Relaxed structures from a DFT study of Sn on Ga's site at the I2 stacking fault on (0001) in GaN (P63mc)

They can include metastable forms and reference structures, such as a clean host or a free molecule. Learned potentials proposed many of the starting structures, and made any amorphous part.

A guest at one site (Ga119N120Sn, charge +1), relaxed in r2SCAN:
240
Lattice="9.551 -5.5143 0 0 11.0286 0 -1.5918 -0.9191 25.9299" pbc="T T T"
N 4.776 -2.76 1.942
N 7.958 -2.757 1.942
N -0.002 -0.002 1.942
N 6.369 -0.002 1.942
N 7.961 2.758 1.942
N -0.002 5.514 1.942
N 3.184 5.516 1.942
N 6.37 5.514 1.942
N 1.592 8.269 1.942
N 3.184 -0.001 1.953
N 1.592 2.756 1.953
N 4.776 2.756 1.953
Ga 6.368 -3.677 2.573
Ga 1.586 -0.924 2.568
Ga 4.782 -0.924 2.568
Ga 7.96 -0.92 2.575
Ga -0.006 1.835 2.568
Ga 3.184 1.837 2.576
Ga 6.374 1.835 2.568
Ga 1.591 4.602 2.568
Ga 4.777 4.602 2.568
Ga 7.959 4.594 2.575
Ga 0 7.352 2.573
Ga 3.184 7.352 2.575
N 6.368 -3.677 4.531
N 1.584 -0.927 4.529
N 4.784 -0.927 4.529
N 7.959 -0.919 4.535
N -0.01 1.834 4.529
N 6.378 1.834 4.529
N 1.59 4.605 4.529
N 4.778 4.605 4.529
N 7.96 4.595 4.535
N 0 7.352 4.531
N 3.184 7.351 4.535
N 3.184 1.837 4.562
Ga 3.184 -0.03 5.12
Ga 1.567 2.771 5.12
Ga 4.801 2.771 5.12
Ga 4.777 -2.766 5.165
Ga 7.952 -2.755 5.165
Ga -0.001 -0.002 5.167
Ga 6.369 -0.002 5.167
Ga 7.967 2.759 5.165
Ga -0.006 5.519 5.165
Ga 3.184 5.516 5.167
Ga 6.374 5.519 5.165
Ga 1.591 8.263 5.165
N 4.777 -2.775 7.124
N 7.944 -2.75 7.124
N 3.184 -0.094 7.096
N 0.007 0.003 7.129
N 6.361 0.003 7.129
N 1.511 2.803 7.096
N 4.857 2.803 7.096
N 7.975 2.764 7.124
N -0.014 5.523 7.124
N 3.184 5.506 7.129
N 6.382 5.523 7.124
N 1.591 8.253 7.124
Ga 6.368 -3.677 7.774
Ga 1.562 -0.963 7.779
Ga 4.806 -0.963 7.779
Ga 7.957 -0.918 7.773
Ga -0.052 1.833 7.779
Sn 3.184 1.837 7.762
Ga 6.42 1.833 7.779
Ga 1.57 4.642 7.779
Ga 4.798 4.642 7.779
Ga 7.962 4.596 7.773
Ga 3.184 7.349 7.773
Ga 0 7.352 7.774
N 6.368 -3.677 9.724
N 1.593 -0.921 9.725
N 4.775 -0.921 9.725
N 7.957 -0.919 9.723
N 0 1.839 9.725
N 6.368 1.839 9.725
N 1.591 4.594 9.725
N 4.777 4.594 9.725
N 7.962 4.596 9.723
N 3.184 7.349 9.723
N 0 7.352 9.724
N 3.184 1.837 9.815
Ga 4.776 -2.766 10.377
Ga 7.953 -2.754 10.377
Ga -0.001 -0.001 10.377
Ga 3.184 -0.04 10.411
Ga 6.369 -0.002 10.377
Ga 1.558 2.776 10.411
Ga 4.81 2.776 10.411
Ga 7.966 2.76 10.377
Ga -0.007 5.518 10.377
Ga 3.184 5.515 10.377
Ga 6.374 5.518 10.377
Ga 1.592 8.263 10.377
N 4.775 -2.759 12.322
N 7.959 -2.757 12.322
N 0.002 0 12.321
N 3.184 -0.006 12.339
N 6.366 0 12.321
N 1.588 2.759 12.339
N 4.78 2.759 12.339
N 7.96 2.758 12.322
N -0.001 5.514 12.322
N 3.184 5.512 12.321
N 6.369 5.514 12.322
N 1.593 8.269 12.322
Ga 7.96 -4.595 12.972
Ga 3.184 -1.848 12.982
Ga 6.366 -1.839 12.972
Ga 1.589 0.916 12.981
Ga 4.779 0.916 12.981
Ga 7.959 0.92 12.973
Ga -0.008 3.68 12.982
Ga 3.184 3.679 12.981
Ga 6.376 3.68 12.982
Ga 1.591 6.431 12.972
Ga 4.777 6.431 12.973
Ga 0.002 9.19 12.972
N 7.96 -4.595 14.918
N 3.184 -1.841 14.924
N 6.367 -1.839 14.918
N 1.592 0.918 14.923
N 4.776 0.918 14.923
N 7.959 0.919 14.918
N -0.002 3.677 14.924
N 3.184 3.676 14.923
N 6.37 3.677 14.924
N 1.592 6.432 14.918
N 4.776 6.432 14.918
N 0.001 9.19 14.918
Ga 6.368 -3.677 15.567
Ga 1.592 -0.921 15.57
Ga 4.776 -0.921 15.57
Ga 7.957 -0.918 15.57
Ga -0.001 1.838 15.57
Ga 3.184 1.837 15.571
Ga 6.369 1.838 15.57
Ga 1.591 4.595 15.57
Ga 4.777 4.595 15.57
Ga 7.962 4.596 15.57
Ga 3.184 7.349 15.57
Ga 0 7.352 15.567
N 6.368 -3.677 17.513
N 1.592 -0.92 17.515
N 4.776 -0.92 17.515
N 7.959 -0.919 17.515
N 0 1.838 17.515
N 3.184 1.837 17.516
N 6.368 1.838 17.515
N 1.592 4.595 17.515
N 4.776 4.595 17.515
N 7.96 4.595 17.515
N 0 7.352 17.513
N 3.184 7.351 17.515
Ga 7.959 -4.596 18.157
Ga 3.184 -1.839 18.157
Ga 6.367 -1.839 18.157
Ga 1.592 0.918 18.157
Ga 4.776 0.918 18.157
Ga 7.96 0.919 18.157
Ga 0 3.676 18.157
Ga 3.184 3.676 18.157
Ga 6.368 3.676 18.157
Ga 1.592 6.433 18.157
Ga 4.776 6.433 18.157
Ga 0 9.19 18.157
N 7.96 -4.596 20.106
N 3.184 -1.839 20.106
N 6.367 -1.839 20.106
N 1.592 0.918 20.106
N 4.776 0.918 20.106
N 7.96 0.918 20.106
N 0 3.675 20.106
N 3.184 3.675 20.106
N 6.368 3.676 20.106
N 1.592 6.433 20.106
N 4.776 6.433 20.106
N 0 9.19 20.106
Ga 6.368 -3.677 20.744
Ga 1.592 -0.92 20.745
Ga 4.776 -0.92 20.744
Ga 7.96 -0.92 20.744
Ga 0 1.837 20.745
Ga 3.184 1.837 20.745
Ga 6.368 1.837 20.744
Ga 1.592 4.594 20.744
Ga 4.776 4.595 20.744
Ga 7.96 4.595 20.744
Ga 0 7.352 20.744
Ga 3.184 7.352 20.744
N 6.368 -3.677 22.696
N 1.592 -0.919 22.697
N 4.775 -0.92 22.696
N 7.96 -0.92 22.696
N 0.001 1.837 22.697
N 3.183 1.837 22.697
N 6.367 1.837 22.696
N 1.592 4.594 22.696
N 4.775 4.594 22.696
N 7.96 4.595 22.696
N 0 7.352 22.696
N 3.184 7.352 22.696
Ga 7.96 -4.596 23.331
Ga 3.184 -1.839 23.331
Ga 6.368 -1.839 23.329
Ga 1.592 0.918 23.333
Ga 4.775 0.919 23.331
Ga 7.959 0.918 23.329
Ga 0 3.675 23.331
Ga 3.184 3.675 23.331
Ga 6.368 3.676 23.329
Ga 1.592 6.433 23.329
Ga 4.776 6.433 23.329
Ga 0.001 9.19 23.331
N 7.96 -4.595 25.287
N 3.183 -1.839 25.287
N 6.368 -1.839 25.283
N 1.592 0.918 25.29
N 4.775 0.919 25.287
N 7.959 0.918 25.284
N 0 3.675 25.287
N 3.184 3.675 25.287
N 6.368 3.676 25.283
N 1.592 6.433 25.283
N 4.776 6.433 25.284
N 0.001 9.19 25.287
Ga 6.367 -3.676 25.915
Ga 1.592 -0.92 25.92
Ga 4.777 -0.92 25.915
Ga 7.958 -0.919 25.915
Ga 0 1.837 25.92
Ga 3.184 1.837 25.92
Ga 6.369 1.838 25.915
Ga 1.592 4.595 25.915
Ga 4.777 4.595 25.915
Ga 7.959 4.594 25.915
Ga 0 7.35 25.915
Ga 3.184 7.35 25.915

A guest at one site (Ga119N120Sn, charge +1), relaxed in r2SCAN:
240
Lattice="9.551 -5.5143 0 0 11.0286 0 -1.5918 -0.9191 25.9299" pbc="T T T"
Ga 7.952 -2.754 0.007
Ga 3.183 -0.039 0.04
Ga 6.369 -0.001 0.009
Ga 9.545 0.004 0.007
Ga 1.557 2.777 0.04
Ga 4.809 2.777 0.04
Ga 7.965 2.76 0.008
Ga 3.183 5.516 0.009
Ga 6.373 5.519 0.008
Ga 9.549 5.513 0.009
Ga 1.591 8.264 0.007
Ga 4.776 8.264 0.008
N 4.775 -2.757 1.951
N 7.959 -2.757 1.951
N 0 0.001 1.951
N 3.183 -0.005 1.967
N 6.366 0.001 1.951
N 1.587 2.76 1.967
N 4.779 2.76 1.967
N 7.959 2.757 1.951
N -0.001 5.515 1.951
N 3.183 5.514 1.951
N 6.367 5.515 1.951
N 1.591 8.271 1.951
Ga 6.367 -3.676 2.601
Ga 1.586 -0.923 2.609
Ga 4.78 -0.923 2.609
Ga 7.959 -0.919 2.602
Ga -0.006 1.836 2.609
Ga 3.183 1.838 2.608
Ga 6.373 1.836 2.609
Ga 1.591 4.602 2.609
Ga 4.776 4.602 2.609
Ga 7.958 4.595 2.602
Ga 0 7.352 2.601
Ga 3.183 7.353 2.602
N 6.367 -3.676 4.545
N 1.59 -0.92 4.549
N 4.776 -0.92 4.549
N 7.959 -0.919 4.545
N -0.002 1.838 4.549
N 3.183 1.838 4.548
N 6.368 1.838 4.549
N 1.591 4.597 4.549
N 4.775 4.597 4.549
N 7.959 4.595 4.545
N 0 7.353 4.545
N 3.183 7.353 4.545
Ga 4.775 -2.758 5.194
Ga 7.958 -2.756 5.194
Ga -0.002 -0.001 5.195
Ga 3.183 -0.001 5.194
Ga 6.368 -0.001 5.195
Ga 1.591 2.758 5.194
Ga 4.776 2.758 5.194
Ga 7.96 2.758 5.194
Ga -0.001 5.515 5.194
Ga 3.183 5.516 5.195
Ga 6.368 5.515 5.194
Ga 1.591 8.27 5.194
N 4.775 -2.757 7.139
N 7.958 -2.757 7.139
N -0.001 0 7.14
N 3.183 0 7.139
N 6.367 0 7.14
N 1.591 2.757 7.139
N 4.775 2.757 7.139
N 7.959 2.758 7.139
N -0.001 5.515 7.139
N 3.183 5.515 7.14
N 6.367 5.515 7.139
N 1.591 8.271 7.139
Ga 6.367 -3.676 7.782
Ga 1.591 -0.919 7.782
Ga 4.775 -0.919 7.782
Ga 7.959 -0.919 7.782
Ga -0.001 1.838 7.782
Ga 3.183 1.838 7.782
Ga 6.367 1.839 7.781
Ga 1.591 4.595 7.782
Ga 4.775 4.596 7.781
Ga 7.959 4.596 7.782
Ga 0 7.353 7.782
Ga 3.183 7.353 7.782
N 6.367 -3.676 9.73
N 1.591 -0.919 9.73
N 4.775 -0.919 9.73
N 7.959 -0.919 9.73
N 0 1.838 9.73
N 3.183 1.838 9.73
N 6.367 1.839 9.73
N 1.591 4.595 9.73
N 4.775 4.596 9.73
N 7.959 4.596 9.731
N 0 7.352 9.73
N 3.183 7.353 9.73
Ga 4.775 -2.757 10.367
Ga 7.959 -2.757 10.367
Ga 0 0 10.368
Ga 3.183 0 10.368
Ga 6.367 0.001 10.367
Ga 1.591 2.757 10.368
Ga 4.775 2.757 10.367
Ga 7.959 2.758 10.367
Ga -0.001 5.514 10.367
Ga 3.183 5.514 10.367
Ga 6.367 5.515 10.367
Ga 1.591 8.272 10.367
N 4.774 -2.757 12.321
N 7.959 -2.757 12.321
N 0 0.001 12.322
N 3.183 0.001 12.322
N 6.366 0.001 12.321
N 1.591 2.757 12.322
N 4.775 2.758 12.321
N 7.959 2.758 12.321
N -0.001 5.514 12.321
N 3.183 5.514 12.321
N 6.367 5.515 12.321
N 1.591 8.272 12.321
Ga 7.959 -4.594 12.957
Ga 3.182 -1.838 12.957
Ga 6.366 -1.838 12.955
Ga 1.591 0.919 12.959
Ga 4.775 0.92 12.957
Ga 7.959 0.919 12.955
Ga -0.001 3.676 12.957
Ga 3.183 3.676 12.957
Ga 6.367 3.677 12.955
Ga 1.591 6.433 12.955
Ga 4.775 6.434 12.955
Ga 0 9.191 12.957
N 7.959 -4.594 14.915
N 3.182 -1.838 14.915
N 6.366 -1.838 14.911
N 1.591 0.919 14.918
N 4.774 0.92 14.915
N 7.959 0.919 14.912
N -0.001 3.676 14.915
N 3.183 3.676 14.915
N 6.367 3.677 14.911
N 1.591 6.433 14.911
N 4.775 6.434 14.912
N 0 9.191 14.915
Ga 6.366 -3.675 15.546
Ga 4.776 -0.919 15.545
Ga 7.957 -0.918 15.546
Ga 6.368 1.839 15.546
Ga 1.591 4.596 15.545
Ga 4.776 4.596 15.546
Ga 7.958 4.595 15.545
Ga 0 7.351 15.546
Ga 3.183 7.351 15.546
Ga 1.591 -0.919 15.55
Ga -0.001 1.838 15.55
Ga 3.183 1.838 15.55
N 6.365 -3.675 17.502
N 1.591 -0.919 17.513
N 4.777 -0.92 17.502
N 7.957 -0.918 17.502
N -0.001 1.838 17.513
N 3.183 1.838 17.513
N 6.368 1.84 17.502
N 1.591 4.598 17.502
N 4.777 4.596 17.502
N 7.957 4.594 17.502
N 0 7.35 17.502
N 3.183 7.35 17.502
Ga 7.952 -4.598 18.128
Ga 3.189 -1.842 18.128
Ga 6.367 -1.838 18.134
Ga 1.591 0.919 18.137
Ga 4.782 0.916 18.128
Ga 7.959 0.919 18.133
Ga -0.002 3.684 18.128
Ga 3.184 3.684 18.128
Ga 6.366 3.676 18.134
Ga 1.591 6.434 18.134
Ga 4.775 6.434 18.133
Ga -0.006 9.186 18.128
N 7.948 -4.599 20.088
N 3.191 -1.845 20.088
N 6.366 -1.837 20.094
N 1.591 0.919 20.122
N 4.786 0.916 20.088
N 7.959 0.919 20.09
N -0.003 3.687 20.088
N 3.185 3.687 20.088
N 6.368 3.677 20.094
N 1.591 6.433 20.094
N 4.775 6.434 20.09
N -0.009 9.183 20.088
Ga 6.359 -3.673 20.725
Ga 1.591 -0.948 20.68
Ga 4.777 -0.92 20.727
Ga 7.953 -0.914 20.725
Ga 6.374 1.841 20.725
Ga -0.026 1.853 20.68
Ga 3.209 1.853 20.68
Ga 1.591 4.597 20.727
Ga 4.781 4.601 20.725
Ga 7.957 4.594 20.727
Ga -0.002 7.345 20.725
Ga 3.185 7.345 20.725
N 6.351 -3.668 22.683
N 1.591 -1.013 22.656
N 4.769 -0.915 22.688
N 7.944 -0.909 22.683
N 6.383 1.846 22.683
N -0.082 1.885 22.656
N 3.264 1.885 22.656
N 1.591 4.588 22.688
N 4.79 4.605 22.683
N 7.965 4.599 22.688
N -0.001 7.335 22.683
N 3.184 7.335 22.683
Ga 7.906 -4.6 23.338
Ga 3.214 -1.881 23.338
Ga 6.364 -1.837 23.333
Sn 1.591 0.919 23.32
Ga 4.828 0.914 23.338
Ga 7.959 0.919 23.333
Ga -0.023 3.724 23.338
Ga 3.205 3.724 23.338
Ga 6.37 3.678 23.333
Ga 1.591 6.43 23.333
Ga 4.775 6.433 23.333
Ga -0.031 9.147 23.338
N 7.958 -4.594 25.284
N 3.183 -1.839 25.284
N 6.365 -1.837 25.283
N 4.776 0.92 25.284
N 7.959 0.919 25.283
N -0.002 3.676 25.284
N 3.184 3.676 25.284
N 6.369 3.677 25.283
N 1.592 6.431 25.283
N 4.775 6.433 25.283
N 0 9.19 25.284
N 1.591 0.919 25.372

A guest at one site (Ga119N120Sn, charge +1), relaxed in r2SCAN:
240
Lattice="9.551 -5.5143 0 0 11.0286 0 -1.5918 -0.9191 25.9299" pbc="T T T"
Ga 7.929 -2.714 0.001
Ga 3.237 0.005 0.001
Ga 7.937 2.709 0.001
Ga 1.623 2.8 0.001
Ga 6.315 5.519 0.001
Ga 1.614 8.223 0.001
N 4.777 -2.758 1.945
N 7.96 -2.756 1.946
N 3.184 -0.001 1.946
N 6.368 0 1.945
N 1.591 2.758 1.946
N 4.774 2.756 1.945
N 7.958 2.757 1.946
N 0 5.516 1.945
N 3.184 5.514 1.945
N 6.367 5.513 1.946
N 1.593 8.272 1.946
N 0 0 2.034
Ga 6.366 -3.675 2.601
Ga 1.626 -0.939 2.632
Ga 4.782 -0.922 2.6
Ga 7.959 -0.912 2.6
Ga 3.185 1.839 2.601
Ga 6.361 1.834 2.6
Ga 0 1.877 2.632
Ga 1.593 4.603 2.6
Ga 4.769 4.592 2.6
Ga 7.925 4.576 2.632
Ga 3.19 7.348 2.6
Ga 0 7.351 2.601
N 6.368 -3.677 4.544
N 4.776 -0.919 4.543
N 7.959 -0.919 4.543
N 3.183 1.838 4.544
N 6.367 1.838 4.543
N 1.592 4.596 4.543
N 4.775 4.595 4.543
N 0 7.353 4.544
N 3.184 7.352 4.543
N 1.596 -0.921 4.559
N 0 1.843 4.559
N 7.955 4.593 4.559
Ga 4.775 -2.757 5.194
Ga 7.954 -2.753 5.201
Ga 0 0 5.2
Ga 3.19 0.003 5.201
Ga 6.368 0 5.193
Ga 1.597 2.761 5.201
Ga 4.776 2.758 5.194
Ga 7.958 2.751 5.201
Ga 0 5.514 5.194
Ga 3.184 5.514 5.193
Ga 6.362 5.517 5.201
Ga 1.593 8.265 5.201
N 4.776 -2.757 7.137
N 7.958 -2.756 7.141
N 0 0 7.14
N 3.185 0.001 7.141
N 6.368 0 7.137
N 1.593 2.758 7.141
N 4.776 2.757 7.137
N 7.959 2.756 7.141
N 0 5.514 7.137
N 3.184 5.514 7.137
N 6.366 5.515 7.141
N 1.592 8.27 7.141
Ga 6.366 -3.675 7.787
Ga 1.593 -0.919 7.786
Ga 4.777 -0.919 7.786
Ga 7.959 -0.918 7.786
Ga 0 1.839 7.786
Ga 3.185 1.839 7.787
Ga 6.367 1.837 7.786
Ga 1.592 4.597 7.786
Ga 4.775 4.595 7.786
Ga 7.959 4.595 7.786
Ga 0 7.351 7.787
Ga 3.185 7.352 7.786
N 6.367 -3.676 9.732
N 1.592 -0.919 9.732
N 4.776 -0.919 9.732
N 7.959 -0.919 9.731
N 0 1.838 9.732
N 3.184 1.838 9.732
N 6.367 1.838 9.732
N 1.592 4.596 9.732
N 4.775 4.595 9.732
N 7.959 4.595 9.732
N 0 7.352 9.732
N 3.184 7.352 9.731
Ga 4.776 -2.757 10.373
Ga 7.959 -2.757 10.372
Ga 0 0 10.372
Ga 3.184 0 10.372
Ga 6.368 0 10.373
Ga 1.592 2.758 10.372
Ga 4.776 2.757 10.373
Ga 7.959 2.757 10.372
Ga 0 5.514 10.373
Ga 3.184 5.515 10.373
Ga 6.367 5.514 10.372
Ga 1.592 8.271 10.372
N 4.775 -2.757 12.323
N 7.959 -2.757 12.323
N 0 0 12.323
N 3.184 0 12.323
N 6.368 0 12.323
N 1.592 2.757 12.323
N 4.776 2.758 12.323
N 7.959 2.757 12.323
N 0 5.514 12.323
N 3.184 5.515 12.323
N 6.368 5.514 12.323
N 1.592 8.272 12.323
Ga 7.959 -4.595 12.963
Ga 3.184 -1.838 12.962
Ga 6.367 -1.838 12.962
Ga 1.592 0.919 12.962
Ga 4.776 0.919 12.962
Ga 7.959 0.919 12.963
Ga 0 3.676 12.962
Ga 3.184 3.677 12.962
Ga 6.368 3.676 12.963
Ga 1.592 6.434 12.962
Ga 4.776 6.433 12.963
Ga 0 9.191 12.963
N 7.959 -4.596 14.917
N 3.183 -1.838 14.916
N 6.367 -1.839 14.916
N 1.592 0.919 14.916
N 4.776 0.919 14.916
N 7.959 0.92 14.916
N 0 3.676 14.916
N 3.184 3.677 14.916
N 6.368 3.677 14.917
N 1.592 6.434 14.916
N 4.776 6.433 14.916
N 0 9.191 14.917
Ga 6.368 -3.676 15.554
Ga 1.592 -0.919 15.554
Ga 4.776 -0.919 15.552
Ga 7.959 -0.919 15.552
Ga 0 1.838 15.554
Ga 3.184 1.838 15.552
Ga 6.367 1.839 15.554
Ga 1.592 4.595 15.552
Ga 4.776 4.595 15.554
Ga 7.959 4.595 15.555
Ga 0 7.353 15.554
Ga 3.184 7.353 15.552
N 6.368 -3.676 17.509
N 1.591 -0.92 17.509
N 4.776 -0.919 17.506
N 7.959 -0.919 17.506
N -0.001 1.838 17.509
N 3.184 1.838 17.506
N 6.367 1.839 17.509
N 1.592 4.595 17.506
N 4.776 4.595 17.509
N 7.959 4.595 17.512
N 0 7.353 17.509
N 3.184 7.352 17.506
Ga 7.959 -4.595 18.142
Ga 3.185 -1.839 18.137
Ga 6.368 -1.837 18.137
Ga 1.593 0.92 18.137
Ga 4.774 0.919 18.137
Ga 7.959 0.918 18.137
Ga 0 3.678 18.137
Ga 3.183 3.675 18.137
Ga 6.368 3.676 18.142
Ga 1.593 6.433 18.137
Ga 4.775 6.434 18.137
Ga 0 9.191 18.142
N 7.959 -4.595 20.105
N 3.186 -1.839 20.094
N 6.368 -1.836 20.094
N 1.594 0.92 20.094
N 4.774 0.918 20.094
N 7.959 0.917 20.094
N 0 3.678 20.094
N 3.182 3.675 20.094
N 6.368 3.676 20.105
N 1.594 6.433 20.094
N 4.774 6.435 20.094
N 0 9.191 20.105
Ga 6.362 -3.672 20.72
Ga 1.599 -0.916 20.72
Ga 4.776 -0.919 20.724
Ga 7.959 -0.92 20.726
Ga 0.006 1.843 20.72
Ga 3.184 1.839 20.726
Ga 6.367 1.831 20.72
Ga 1.592 4.595 20.724
Ga 4.769 4.598 20.72
Ga 7.959 4.595 20.728
Ga 0.001 7.345 20.72
Ga 3.183 7.353 20.726
N 6.359 -3.669 22.68
N 1.603 -0.915 22.68
N 4.776 -0.919 22.682
N 7.959 -0.918 22.686
N 0.008 1.846 22.68
N 3.183 1.838 22.686
N 6.365 1.827 22.68
N 1.592 4.595 22.682
N 4.765 4.599 22.68
N 7.959 4.595 22.714
N 0.002 7.342 22.68
N 3.185 7.352 22.686
Ga 7.959 -4.566 23.272
Ga 3.191 -1.841 23.317
Ga 6.366 -1.83 23.317
Ga 1.594 0.92 23.319
Ga 4.77 0.914 23.317
Ga 7.959 0.917 23.319
Ga 0.002 3.684 23.317
Ga 3.176 3.674 23.317
Ga 6.342 3.662 23.272
Ga 1.598 6.428 23.317
Ga 4.774 6.435 23.319
Ga 0.026 9.176 23.272
N 7.959 -4.501 25.248
N 6.286 3.629 25.248
N 0.081 9.144 25.248
N 3.2 -1.846 25.275
N 6.367 -1.82 25.275
N 1.586 0.916 25.28
N 4.761 0.91 25.275
N 7.959 0.926 25.28
N 0.001 3.694 25.275
N 3.168 3.668 25.275
N 1.607 6.424 25.275
N 4.782 6.43 25.28
Ga 3.186 -3.678 25.925
Sn -1.592 -0.919 25.912
Ga 4.776 -0.919 25.925
Ga 3.181 1.837 25.925
Ga -1.592 4.598 25.925
Ga 1.592 4.595 25.925
